Relaxed structures from a DFT study of interstitial H in amorphous In-Ga oxide (In:Ga = 1:1)

They can include metastable forms and reference structures, such as a clean host or a free molecule. Learned potentials proposed many of the starting structures, and made any amorphous part.

A periodic cell (Ga36HIn36O108, charge +1), relaxed in r2SCAN:
181
Lattice="13.2129 0 0 0 13.2129 0 0 0 13.2129" pbc="T T T"
O 2.844 7.904 0.037
O 1.993 10.968 0.105
O 5.816 0.172 0.178
In 8.171 8.394 0.155
O 11.801 11.515 0.157
O 8.937 12.125 0.241
Ga 12.996 5.138 0.312
O 2.738 0.877 0.548
In 4.709 2.074 0.475
O 0.251 3.298 0.516
O 6.338 3.594 0.546
O 11.318 1.306 0.557
Ga 12.636 13.077 0.692
O 10.151 7.562 0.755
Ga 2.826 6.3 0.914
In 0.035 10.105 0.97
In 9.939 5.517 1.157
O 6.741 7.199 1.153
In 3.237 9.596 1.161
O 1.167 5.806 1.464
Ga 2.397 12.449 1.482
O 3.488 3.425 1.631
Ga 6.763 0.179 1.748
O 8.311 1.345 1.775
O 4.446 5.999 1.84
O 8.897 9.628 1.823
O 11.771 4.88 1.866
Ga 9 11.452 1.939
In 1.835 2.285 2.023
O 0.566 12.058 1.955
In 11.93 2.822 2.107
O 3.84 11.477 2.098
O 0.028 1.211 2.172
O 8.352 5.042 2.345
O 1.411 9.19 2.32
In 7.332 3.231 2.397
Ga 10.308 8.566 2.351
O 5.63 1.443 2.523
Ga 5.551 7.399 2.56
O 4.511 8.854 2.603
O 11.832 9.541 2.636
O 7.386 12.031 2.785
O 10.28 12.315 3.003
O 2.485 0.433 3.216
Ga 4.099 4.278 3.186
Ga 1.025 5.301 3.234
O 0.562 3.52 3.466
O 9.966 7.181 3.464
O 5.877 4.163 3.642
In 9.328 0.885 3.735
In 4.729 10.616 3.735
O 10.847 2.325 3.766
In 0.503 0.136 3.874
O 2.78 5.426 3.854
In 4.377 0.945 4.15
In 8.162 6.175 4.064
O 13.202 6.521 4.06
In 0.595 8.562 4.087
O 6.325 7.104 4.199
In 11.278 10.8 4.249
O 3.382 2.791 4.291
O 8.316 2.772 4.291
O 6.478 9.797 4.485
O 9.387 10.383 4.842
In 11.341 6.356 4.867
In 7.482 11.526 5.02
O 5.202 12.425 5.014
O 9.625 5.124 5.13
O 12.697 12.05 5.087
O 2.294 7.622 5.192
O 11.948 8.699 5.245
Ga 10.21 3.323 5.269
O 8.383 0.08 5.403
Ga 0.288 3.237 5.353
In 6.704 3.427 5.453
O 0.167 1.422 5.582
Ga 6.502 8.382 5.648
O 3.862 10.277 5.571
Ga 2.736 5.9 5.739
O 1.131 9.952 5.705
O 11.959 4.204 5.753
O 5.158 2.067 6.029
O 8.335 7.841 5.964
Ga 3.544 3.171 6.108
O 1.737 4.175 6.083
O 4.385 4.895 6.211
Ga 2.686 9.077 6.195
O 7.167 5.313 6.309
O 10.312 1.811 6.42
Ga 9.094 9.495 6.402
Ga 0.805 11.555 6.436
Ga 4.223 11.822 6.631
O 2.388 12.568 6.634
O 7.559 10.368 6.89
O 7.528 2.272 7.025
O 11.116 6.73 7
In 11.96 0.643 7.072
Ga 8.853 0.71 7.147
O 5.44 7.728 7.059
Ga 11.915 8.445 7.089
Ga 5.638 5.865 7.242
In 8.963 6.232 7.215
Ga 5.96 1.258 7.646
O 2.589 6.167 7.6
O 10.515 9.587 7.578
O 9.678 4.361 7.735
O 10.213 12.639 7.668
O 4.508 0.137 7.808
O 2.98 2.515 7.778
O 12.995 12.143 7.786
Ga 2.75 0.659 8.03
In 11.727 4.724 7.953
O 2.872 8.777 7.97
O 4.918 10.775 8.001
O 13.176 3.091 8.053
O 7.282 13.126 8.099
O 0.078 8.64 8.222
In 1.783 4.268 8.329
Ga 1.519 7.437 8.427
Ga 4.632 9.041 8.566
In 8.063 3.45 8.656
O 0.274 5.779 8.673
Ga 10.38 11.125 8.694
H 12.999 2.471 8.791
In 6.862 11.104 8.783
O 6.172 5.077 8.882
O 8.276 7.001 9.035
O 9.077 1.626 9.069
O 12.137 0.995 9.3
O 6.18 2.209 9.346
O 1.849 0.37 9.557
O 6.279 9.113 9.575
O 8.831 10.64 9.581
In 0.064 12.485 9.894
O 3.095 4.707 9.985
Ga 10.538 1.257 10.08
In 4.935 3.701 10.14
O 11.553 4.78 10.073
O 11.596 11.028 10.123
In 7.569 0.626 10.261
O 1.394 7.503 10.303
In 8.421 8.7 10.342
Ga 7.453 5.91 10.351
O 3.841 9.097 10.409
In 13.034 9.186 10.427
O 1.116 10.759 10.366
O 8.59 4.332 10.491
Ga 12.916 6.046 10.469
O 11.767 7.524 10.529
O 6.522 12.153 10.688
O 1.302 2.732 11.087
O 9.739 13.161 11.126
In 3.176 7.186 11.278
O 10.825 2.551 11.39
Ga 10.314 4.419 11.372
Ga 5.573 9.062 11.411
In 2.868 10.757 11.37
O 3.772 12.624 11.389
In 2.44 0.98 11.536
O 6.304 4.712 11.466
Ga 2.306 4.171 11.626
O 8.204 6.93 11.713
O 5.25 7.221 11.659
O 3.928 2.639 11.766
O 0.744 5.332 11.871
O 9.912 9.162 11.887
In 10.263 11.226 11.937
O 7.806 1.802 11.973
O 7.247 9.563 11.995
In 12.747 2.245 12.056
Ga 5.394 12.101 12.131
O 0.29 0.286 12.163
Ga 7.619 3.591 12.263
Ga 11.194 7.797 12.322
O 3.401 5.352 12.604
O 11.382 5.739 12.582
O 12.737 8.801 12.63
O 4.729 10.379 12.566
O 9.257 4.093 12.982
In 9.389 0.958 13.08
In 5.642 5.776 13.186

A periodic cell (Ga36HIn36O108, charge +1), relaxed in HSE06:
181
Lattice="13.2129 0 0 0 13.2129 0 0 0 13.2129" pbc="T T T"
O 2.824 7.902 0.099
In 8.168 8.389 0.139
O 2.002 10.942 0.139
O 5.814 0.186 0.174
O 11.791 11.523 0.162
O 8.928 12.097 0.236
Ga 12.995 5.125 0.313
O 2.736 0.867 0.545
In 4.702 2.077 0.471
O 0.245 3.285 0.526
O 6.339 3.579 0.539
O 11.291 1.31 0.563
Ga 12.628 13.084 0.683
O 10.131 7.56 0.757
Ga 2.831 6.263 0.909
In 0.004 10.119 0.998
In 9.947 5.516 1.136
O 6.752 7.185 1.125
In 3.173 9.572 1.252
O 1.173 5.776 1.461
Ga 2.39 12.445 1.486
O 3.473 3.407 1.641
Ga 6.734 0.176 1.757
O 8.283 1.329 1.778
O 11.756 4.85 1.842
O 4.459 5.995 1.805
O 8.857 9.614 1.82
Ga 8.948 11.438 1.934
O 0.557 12.073 1.939
In 1.805 2.277 1.968
In 11.913 2.812 2.112
O 3.794 11.45 2.148
O 0.006 1.211 2.176
O 8.373 5.011 2.322
In 7.309 3.23 2.389
Ga 10.27 8.568 2.357
O 1.354 9.205 2.372
O 5.598 1.433 2.517
Ga 5.565 7.386 2.527
O 4.548 8.857 2.607
O 11.773 9.567 2.627
O 7.333 12.004 2.777
O 10.213 12.332 2.994
O 2.47 0.455 3.203
Ga 4.088 4.234 3.202
Ga 1.034 5.283 3.233
O 0.567 3.507 3.461
O 9.967 7.175 3.466
O 5.865 4.147 3.645
In 9.304 0.914 3.73
O 10.825 2.337 3.768
O 2.789 5.411 3.848
In 4.751 10.613 3.751
In 0.511 0.159 3.871
In 8.199 6.13 4.032
In 4.36 0.939 4.139
O 0 6.497 4.06
O 6.391 7.093 4.141
In 0.607 8.536 4.142
In 11.26 10.859 4.189
O 3.395 2.774 4.317
O 8.28 2.767 4.261
O 6.461 9.804 4.572
O 9.411 10.358 4.812
In 11.351 6.392 4.878
In 7.518 11.516 5.023
O 12.752 11.999 5.016
O 5.184 12.437 5.001
O 9.656 5.12 5.118
O 2.334 7.621 5.182
Ga 0.297 3.231 5.345
Ga 10.26 3.333 5.293
O 11.966 8.618 5.253
O 8.396 0.077 5.39
In 6.715 3.416 5.452
O 3.796 10.317 5.542
O 0.133 1.417 5.576
Ga 6.517 8.308 5.614
Ga 2.74 5.892 5.734
O 11.978 4.2 5.768
O 1.102 9.893 5.793
O 5.176 2.081 6.047
O 8.345 7.856 5.989
Ga 3.561 3.166 6.122
O 1.74 4.167 6.071
O 4.376 4.895 6.235
Ga 2.703 9.066 6.208
O 7.176 5.301 6.299
O 10.313 1.815 6.429
Ga 9.119 9.505 6.394
Ga 0.808 11.546 6.415
Ga 4.221 11.832 6.612
O 2.382 12.562 6.636
O 7.677 10.486 6.911
O 7.543 2.269 7.027
O 11.114 6.722 7.018
O 5.461 7.703 7.029
Ga 8.854 0.698 7.14
In 11.954 0.673 7.104
Ga 11.931 8.434 7.103
Ga 5.654 5.854 7.244
In 8.964 6.236 7.214
O 2.541 6.159 7.582
O 10.549 9.602 7.554
Ga 5.962 1.263 7.65
O 2.941 2.492 7.748
O 9.684 4.371 7.718
O 10.221 12.648 7.675
O 4.505 0.14 7.795
O 13 12.171 7.75
O 4.963 10.773 7.946
Ga 2.747 0.647 8.028
In 11.728 4.743 7.957
O 2.908 8.743 7.974
O 13.156 3.101 8.069
O 7.286 13.147 8.108
In 1.774 4.26 8.304
O 0.081 8.614 8.253
Ga 1.523 7.425 8.452
In 8.099 3.433 8.641
Ga 4.631 9.082 8.59
O 0.279 5.764 8.712
Ga 10.378 11.122 8.687
H 12.991 2.479 8.802
In 6.885 11.12 8.775
O 6.182 5.085 8.888
O 8.288 7.012 9.023
O 9.091 1.62 9.09
O 12.14 0.983 9.31
O 6.185 2.22 9.342
O 1.85 0.363 9.56
O 6.27 9.139 9.576
O 8.841 10.623 9.581
O 3.099 4.629 9.938
In 0.073 12.472 9.855
Ga 10.548 1.251 10.106
O 11.499 4.838 10.055
O 11.604 11.034 10.109
In 4.952 3.699 10.151
In 7.567 0.653 10.257
Ga 7.468 5.901 10.319
O 1.417 7.514 10.322
In 8.419 8.7 10.343
O 3.834 9.152 10.424
In 13.053 9.192 10.445
O 1.114 10.772 10.41
O 8.578 4.323 10.467
Ga 12.889 6.042 10.484
O 11.794 7.548 10.556
O 6.529 12.185 10.671
O 1.309 2.721 11.123
O 9.766 13.159 11.155
In 3.164 7.275 11.333
O 10.874 2.579 11.367
Ga 10.301 4.417 11.355
Ga 5.577 9.102 11.418
In 2.867 10.783 11.417
O 3.766 12.639 11.391
In 2.445 0.99 11.532
O 6.307 4.723 11.471
Ga 2.299 4.191 11.583
O 8.173 6.945 11.681
O 5.216 7.273 11.689
O 3.95 2.628 11.767
O 0.725 5.31 11.86
O 9.917 9.163 11.889
In 10.279 11.218 11.935
O 7.843 1.809 11.97
O 7.261 9.563 11.987
In 12.757 2.237 12.071
Ga 5.4 12.128 12.113
O 0.289 0.298 12.188
Ga 7.615 3.59 12.266
Ga 11.206 7.813 12.339
O 3.387 5.373 12.563
O 11.402 5.761 12.586
O 4.752 10.42 12.554
O 12.735 8.826 12.653
O 9.25 4.138 12.944
In 9.372 0.912 13.102
In 5.641 5.8 13.156

A periodic cell (Ga36In36O108), relaxed in r2SCAN:
180
Lattice="13.2129 0 0 0 13.2129 0 0 0 13.2129" pbc="T T T"
O 12.988 3.263 0.097
O 2.794 7.885 0.082
O 1.974 10.976 0.105
O 5.802 0.175 0.198
In 8.154 8.397 0.165
Ga 12.955 5.088 0.269
O 8.947 12.087 0.251
In 4.686 2.083 0.497
Ga 12.671 13.194 0.537
O 2.781 0.917 0.609
O 6.317 3.611 0.567
O 11.171 1.078 0.847
O 10.121 7.55 0.759
Ga 2.81 6.258 0.921
In 13.21 10.156 0.938
In 9.962 5.507 1.21
O 6.73 7.209 1.17
In 3.196 9.604 1.174
O 1.182 5.647 1.446
Ga 2.389 12.494 1.5
O 3.514 3.484 1.643
Ga 6.753 0.189 1.76
O 8.284 1.343 1.768
O 8.852 9.602 1.846
In 11.92 2.78 1.939
O 11.801 4.884 1.912
O 4.448 6.018 1.862
Ga 8.978 11.429 1.949
O 0.521 12.154 1.869
O 0.206 1.364 2.051
O 3.814 11.48 2.108
Ga 10.29 8.554 2.349
O 1.369 9.273 2.343
In 2.027 2.3 2.393
In 7.351 3.232 2.394
O 8.349 5.055 2.372
O 5.621 1.444 2.553
Ga 5.549 7.427 2.574
O 4.494 8.87 2.607
O 11.78 9.578 2.567
O 7.37 12.036 2.8
O 10.256 12.257 3.025
Ga 4.154 4.379 3.168
O 2.487 0.369 3.317
Ga 1.009 5.291 3.256
O 0.596 3.531 3.543
O 9.974 7.164 3.473
In 9.37 0.862 3.678
O 10.871 2.313 3.686
O 5.915 4.195 3.659
In 4.718 10.627 3.742
In 0.36 0.181 3.757
O 2.79 5.463 3.865
O 0.012 6.575 4.039
In 8.152 6.184 4.092
In 0.624 8.609 4.127
In 4.407 0.925 4.197
O 3.422 2.799 4.249
O 6.32 7.129 4.215
O 8.341 2.75 4.281
In 11.268 10.765 4.254
O 6.464 9.821 4.503
In 11.362 6.304 4.846
O 9.364 10.372 4.842
In 7.494 11.558 5.029
O 12.771 11.966 4.962
O 5.247 12.42 5.05
Ga 10.23 3.313 5.165
O 9.585 5.114 5.174
O 2.308 7.664 5.221
O 11.954 8.751 5.207
O 8.499 0.074 5.427
O 0.156 1.399 5.482
Ga 0.275 3.238 5.493
In 6.743 3.436 5.452
O 11.926 4.273 5.629
O 3.821 10.308 5.568
Ga 6.501 8.41 5.668
Ga 2.725 5.917 5.755
O 1.081 9.964 5.86
O 5.165 2.089 6.023
O 8.33 7.858 5.986
Ga 3.545 3.199 6.099
O 1.812 4.162 6.066
O 4.394 4.925 6.238
O 7.195 5.32 6.321
Ga 2.663 9.115 6.252
Ga 9.089 9.512 6.416
Ga 0.775 11.667 6.404
O 10.349 1.929 6.475
Ga 4.22 11.828 6.644
O 2.412 12.59 6.65
O 7.545 10.38 6.888
O 7.541 2.3 7.033
O 11.136 6.757 6.962
Ga 11.922 8.472 7.048
O 5.457 7.731 7.084
Ga 8.918 0.764 7.166
Ga 5.675 5.871 7.249
In 9.011 6.26 7.22
In 12.141 1.042 7.288
O 10.555 9.675 7.527
Ga 5.976 1.268 7.639
O 13.127 3.004 7.648
O 2.468 6.12 7.599
O 4.532 0.14 7.818
O 3 2.501 7.78
O 13.032 12.381 7.767
O 9.71 4.463 7.927
In 11.751 4.579 7.949
O 10.286 12.837 7.92
O 2.889 8.73 8.003
O 4.906 10.764 8.003
Ga 2.767 0.649 8.061
O 7.293 13.138 8.086
O 0.045 8.577 8.245
In 1.721 4.146 8.364
Ga 1.508 7.418 8.445
Ga 4.631 9.039 8.599
In 8.049 3.489 8.68
O 0.209 5.638 8.745
Ga 10.373 11.177 8.699
In 6.85 11.12 8.779
O 6.239 5.065 8.882
O 9.017 1.673 9.097
O 8.295 7.008 9.052
O 6.155 2.221 9.341
O 8.816 10.606 9.52
O 1.885 0.331 9.591
O 12.163 1.088 9.581
O 6.268 9.123 9.597
In 0.074 12.475 9.914
O 3.163 4.805 9.95
Ga 10.423 1.092 10.073
In 4.943 3.729 10.134
O 11.601 11.011 10.102
In 7.499 0.634 10.269
O 11.762 4.353 10.295
O 1.386 7.495 10.301
In 8.396 8.708 10.345
Ga 7.505 5.903 10.374
O 3.83 9.126 10.434
In 13.007 9.13 10.433
O 1.093 10.721 10.359
Ga 12.899 5.934 10.525
O 11.756 7.404 10.528
O 8.624 4.326 10.557
O 6.453 12.152 10.676
O 1.434 2.85 10.774
O 9.568 13.029 11.076
In 3.157 7.214 11.303
In 12.728 2.424 11.389
Ga 5.563 9.092 11.437
In 2.843 10.79 11.372
O 3.737 12.657 11.443
O 10.603 2.31 11.533
Ga 10.307 4.243 11.479
O 6.315 4.721 11.472
In 2.41 1.037 11.573
Ga 2.373 4.22 11.579
O 8.17 6.948 11.738
O 5.228 7.263 11.699
O 3.907 2.68 11.784
O 0.829 5.389 11.904
O 9.914 9.132 11.859
In 10.259 11.193 11.943
O 7.731 1.783 12
O 7.247 9.588 12.008
O 0.303 0.466 12.065
Ga 5.363 12.115 12.154
Ga 7.598 3.574 12.298
Ga 11.168 7.746 12.316
O 3.453 5.367 12.612
O 11.338 5.733 12.578
O 12.698 8.781 12.618
O 4.711 10.393 12.589
In 9.392 0.947 13.047
O 9.23 4.049 13.074
In 5.645 5.795 13.186
O 11.913 11.569 13.178

A periodic cell (Ga36HIn36O108, charge -1), relaxed in r2SCAN:
181
Lattice="13.2129 0 0 0 13.2129 0 0 0 13.2129" pbc="T T T"
O 2.754 7.863 0.083
O 1.952 10.992 0.098
O 5.755 0.194 0.173
O 12.862 3.422 0.21
Ga 13.15 5.214 0.222
In 8.063 8.387 0.171
O 8.936 12.091 0.245
Ga 12.676 0.079 0.541
In 4.643 2.112 0.473
O 2.775 0.942 0.594
O 6.297 3.617 0.553
O 11.171 1.172 0.84
O 9.952 7.582 0.79
Ga 2.842 6.285 1.008
In 13.16 10.235 0.96
In 9.989 5.511 1.211
O 6.658 7.21 1.175
In 3.131 9.593 1.176
O 1.185 5.692 1.536
Ga 2.392 12.52 1.469
Ga 6.726 0.235 1.725
O 8.27 1.367 1.714
O 3.529 3.477 1.697
O 8.713 9.619 1.879
Ga 8.942 11.425 1.936
O 0.521 12.207 1.852
O 0.203 1.421 2.048
O 4.446 6.011 1.953
In 11.894 2.837 2.055
O 3.78 11.473 2.1
O 8.314 5.081 2.339
O 1.303 9.286 2.339
In 2.049 2.302 2.448
In 7.353 3.245 2.375
Ga 10.153 8.572 2.381
O 11.492 4.856 2.489
O 11.653 9.604 2.476
O 5.601 1.462 2.556
Ga 5.521 7.437 2.614
O 4.441 8.871 2.603
O 7.39 12.137 2.811
O 10.25 12.232 2.985
Ga 4.174 4.357 3.241
O 2.486 0.383 3.335
Ga 1.047 5.283 3.341
In 9.302 0.787 3.636
O 0.629 3.522 3.6
O 9.88 7.215 3.551
In 0.338 0.191 3.738
O 5.96 4.211 3.677
In 4.724 10.637 3.716
O 10.887 2.127 3.751
O 2.8 5.436 3.914
In 8.089 6.151 4.118
In 0.642 8.585 4.145
In 4.402 0.959 4.239
O 8.326 2.664 4.247
O 0.05 6.552 4.156
In 11.255 10.754 4.222
O 3.466 2.832 4.33
O 6.287 7.166 4.257
O 6.515 9.836 4.38
In 11.32 5.977 4.498
O 9.351 10.413 4.875
O 12.809 11.916 4.898
In 7.471 11.562 5.025
O 5.225 12.422 5.05
O 9.544 4.974 5.143
Ga 10.212 3.181 5.154
O 2.393 7.641 5.18
O 11.985 8.903 5.151
In 6.768 3.41 5.447
O 8.534 0.027 5.461
O 0.132 1.365 5.475
Ga 0.355 3.188 5.556
O 11.936 4.154 5.589
O 4.045 10.181 5.614
Ga 6.489 8.52 5.687
Ga 2.754 5.912 5.793
O 1.187 9.914 5.778
O 8.305 7.835 5.983
O 5.19 2.114 6.079
O 1.868 4.125 6.168
O 4.414 4.996 6.218
Ga 2.759 9.081 6.207
Ga 3.589 3.196 6.292
O 7.229 5.304 6.303
Ga 9.056 9.482 6.398
Ga 0.76 11.573 6.357
O 10.353 1.891 6.546
H 2.396 1.667 6.635
Ga 4.241 11.775 6.675
O 2.422 12.326 6.692
O 11.165 6.686 6.765
O 7.431 10.265 6.843
Ga 11.889 8.412 6.924
O 7.576 2.267 7.007
O 5.446 7.773 7.085
Ga 8.912 0.731 7.197
Ga 5.709 5.922 7.197
In 9.057 6.256 7.191
In 12.183 1.058 7.288
O 10.521 9.603 7.509
O 13.169 3.015 7.647
O 2.362 6.181 7.609
Ga 5.969 1.254 7.667
In 11.795 4.646 7.748
O 12.988 12.332 7.688
O 4.486 0.168 7.772
Ga 2.697 0.664 7.853
O 9.772 4.494 8.003
O 2.875 8.782 7.988
O 4.887 10.784 8.097
O 10.258 12.82 8.07
O 7.277 13.098 8.071
O 13.171 8.578 8.193
O 3.513 3.078 8.257
Ga 1.485 7.537 8.439
In 1.748 4.242 8.483
In 8.064 3.47 8.623
Ga 4.615 9.032 8.624
Ga 10.367 11.091 8.697
O 6.234 5.099 8.83
O 0.122 5.593 8.809
In 6.844 11.09 8.796
O 8.303 6.98 9.03
O 9.013 1.654 9.1
O 6.209 2.217 9.332
O 1.869 0.437 9.455
O 8.789 10.525 9.468
O 12.195 1.064 9.55
O 6.245 9.086 9.616
In 0.115 12.476 9.801
In 4.825 3.748 9.883
Ga 10.435 0.906 9.954
O 3.162 5.119 10.133
O 11.6 10.984 10.089
In 7.487 0.652 10.279
Ga 7.418 5.885 10.327
O 1.305 7.569 10.286
O 1.083 10.736 10.315
In 8.379 8.658 10.36
O 3.787 9.078 10.44
In 12.94 9.16 10.416
O 8.529 4.274 10.506
O 11.772 4.389 10.608
Ga 12.885 5.98 10.572
O 11.708 7.406 10.627
O 6.435 12.168 10.671
O 1.403 2.955 10.782
O 9.533 12.961 11.056
In 3.099 7.12 11.282
Ga 10.165 4.023 11.364
O 6.228 4.694 11.415
Ga 5.519 9.065 11.446
In 2.814 10.758 11.365
O 3.677 12.655 11.405
In 2.4 1.077 11.466
O 10.581 2.177 11.451
In 12.699 2.491 11.463
Ga 2.465 4.219 11.636
O 3.871 2.708 11.727
O 8.069 6.929 11.707
O 5.165 7.258 11.737
O 0.943 5.474 11.89
O 9.89 9.141 11.881
O 7.74 1.792 12.013
O 7.207 9.587 12.002
In 10.269 11.182 11.967
O 0.325 0.584 12.087
Ga 5.313 12.133 12.121
Ga 7.522 3.584 12.256
Ga 11.19 7.82 12.437
O 12.673 8.93 12.604
O 4.677 10.409 12.562
O 3.471 5.31 12.776
In 9.409 0.933 13.021
O 9.229 4.113 12.99
O 11.581 6.013 12.989
In 5.616 5.776 13.178
O 11.911 11.677 13.163

A periodic cell (Ga36HIn36O108, charge -1), relaxed in HSE06:
181
Lattice="13.2129 0 0 0 13.2129 0 0 0 13.2129" pbc="T T T"
O 2.757 7.858 0.11
O 1.957 10.964 0.124
O 5.745 0.207 0.169
O 12.864 3.434 0.246
Ga 13.17 5.218 0.227
In 8.057 8.372 0.156
O 8.943 12.073 0.254
In 4.63 2.111 0.465
O 6.288 3.596 0.548
Ga 12.673 0.086 0.552
O 2.779 0.938 0.612
O 11.164 1.182 0.843
O 9.923 7.565 0.792
Ga 2.852 6.266 1.004
In 13.138 10.248 0.975
O 6.659 7.176 1.129
In 9.999 5.497 1.195
In 3.081 9.567 1.241
O 1.203 5.683 1.544
Ga 2.394 12.511 1.464
Ga 6.704 0.222 1.729
O 8.253 1.338 1.728
O 3.527 3.46 1.713
O 0.527 12.217 1.847
O 4.45 6 1.942
O 8.678 9.596 1.872
Ga 8.895 11.404 1.941
O 0.192 1.417 2.075
In 11.893 2.831 2.069
O 3.747 11.447 2.127
O 8.328 5.033 2.313
In 2.042 2.289 2.431
In 7.334 3.22 2.37
Ga 10.12 8.561 2.381
O 1.259 9.286 2.368
O 11.458 4.83 2.504
O 11.603 9.614 2.456
O 5.592 1.454 2.558
Ga 5.533 7.42 2.564
O 4.496 8.883 2.582
O 7.318 12.082 2.793
O 10.191 12.224 2.992
O 2.49 0.401 3.344
Ga 4.176 4.338 3.252
Ga 1.068 5.28 3.347
In 9.302 0.794 3.632
O 0.655 3.521 3.6
O 9.878 7.198 3.551
In 0.367 0.188 3.747
O 5.963 4.189 3.683
In 4.769 10.648 3.702
O 10.879 2.121 3.752
O 2.816 5.435 3.92
In 8.121 6.086 4.075
O 0.052 6.543 4.148
In 4.405 0.973 4.241
O 8.321 2.663 4.237
O 6.352 7.138 4.18
In 0.637 8.574 4.176
In 11.248 10.755 4.199
O 3.482 2.832 4.355
In 11.327 5.96 4.475
O 6.502 9.838 4.473
O 9.355 10.387 4.841
O 12.837 11.883 4.849
In 7.497 11.565 5.043
O 5.23 12.443 5.034
O 9.559 4.96 5.139
O 11.985 8.91 5.145
Ga 10.226 3.169 5.157
O 2.411 7.651 5.16
In 6.789 3.402 5.449
O 8.542 0.04 5.45
O 0.122 1.364 5.467
Ga 0.37 3.183 5.549
O 3.967 10.247 5.55
O 11.948 4.152 5.571
Ga 6.501 8.409 5.619
Ga 2.755 5.925 5.79
O 1.154 9.872 5.838
O 8.304 7.865 6.016
O 5.206 2.141 6.098
O 1.877 4.125 6.162
O 4.406 5.026 6.237
Ga 2.77 9.091 6.187
Ga 3.608 3.222 6.302
O 7.24 5.304 6.289
Ga 0.756 11.561 6.336
Ga 9.06 9.513 6.398
O 10.362 1.887 6.556
Ga 4.241 11.794 6.641
H 2.359 1.681 6.674
O 2.41 12.319 6.692
O 11.166 6.692 6.75
Ga 11.889 8.42 6.919
O 7.56 10.439 6.891
O 7.593 2.278 7.013
O 5.468 7.76 7.037
Ga 8.913 0.722 7.2
Ga 5.729 5.92 7.198
In 9.063 6.271 7.186
In 12.197 1.084 7.293
O 10.529 9.612 7.503
O 13.165 3.029 7.627
O 2.277 6.2 7.58
O 12.977 12.344 7.646
O 4.475 0.183 7.747
Ga 5.963 1.271 7.68
In 11.803 4.666 7.701
Ga 2.681 0.642 7.849
O 9.791 4.518 7.999
O 2.911 8.771 7.963
O 4.928 10.796 8.036
O 10.231 12.805 8.098
O 7.273 13.139 8.091
O 13.153 8.567 8.21
O 3.511 3.127 8.254
Ga 1.494 7.582 8.445
In 1.745 4.269 8.458
In 8.105 3.462 8.611
Ga 4.608 9.089 8.642
Ga 10.349 11.074 8.711
O 6.243 5.109 8.83
O 0.092 5.547 8.842
In 6.864 11.119 8.8
O 8.317 6.986 9.022
O 9.029 1.655 9.117
O 6.209 2.238 9.332
O 1.861 0.42 9.455
O 12.2 1.026 9.536
O 8.789 10.512 9.506
O 6.232 9.114 9.611
In 0.117 12.444 9.739
Ga 10.445 0.867 9.949
In 4.828 3.765 9.872
O 3.165 5.126 10.128
O 11.606 10.971 10.082
In 7.493 0.681 10.277
Ga 7.441 5.874 10.305
O 1.324 7.586 10.283
O 1.078 10.739 10.341
In 8.369 8.656 10.365
O 3.771 9.11 10.439
In 12.943 9.157 10.434
O 8.531 4.263 10.485
Ga 12.865 5.954 10.591
O 11.773 4.379 10.702
O 11.731 7.404 10.661
O 6.428 12.211 10.655
O 1.391 2.943 10.823
O 9.546 12.946 11.072
In 3.087 7.139 11.294
O 10.597 2.146 11.448
Ga 10.146 3.971 11.355
O 6.242 4.694 11.415
Ga 5.509 9.084 11.444
In 2.805 10.768 11.399
O 3.648 12.668 11.42
In 2.379 1.083 11.46
In 12.697 2.493 11.519
Ga 2.47 4.22 11.618
O 3.866 2.707 11.723
O 8.05 6.936 11.678
O 5.133 7.28 11.736
O 0.95 5.479 11.891
O 9.893 9.138 11.891
O 7.772 1.793 12.014
O 7.203 9.567 11.998
In 10.279 11.171 11.977
O 0.33 0.616 12.133
Ga 5.303 12.161 12.101
Ga 7.516 3.577 12.269
Ga 11.199 7.832 12.459
O 4.688 10.442 12.533
O 12.666 8.959 12.615
O 3.474 5.307 12.767
In 9.412 0.899 13.027
O 9.222 4.125 12.97
In 5.603 5.778 13.14
O 11.619 6.058 13.056
O 11.904 11.687 13.176
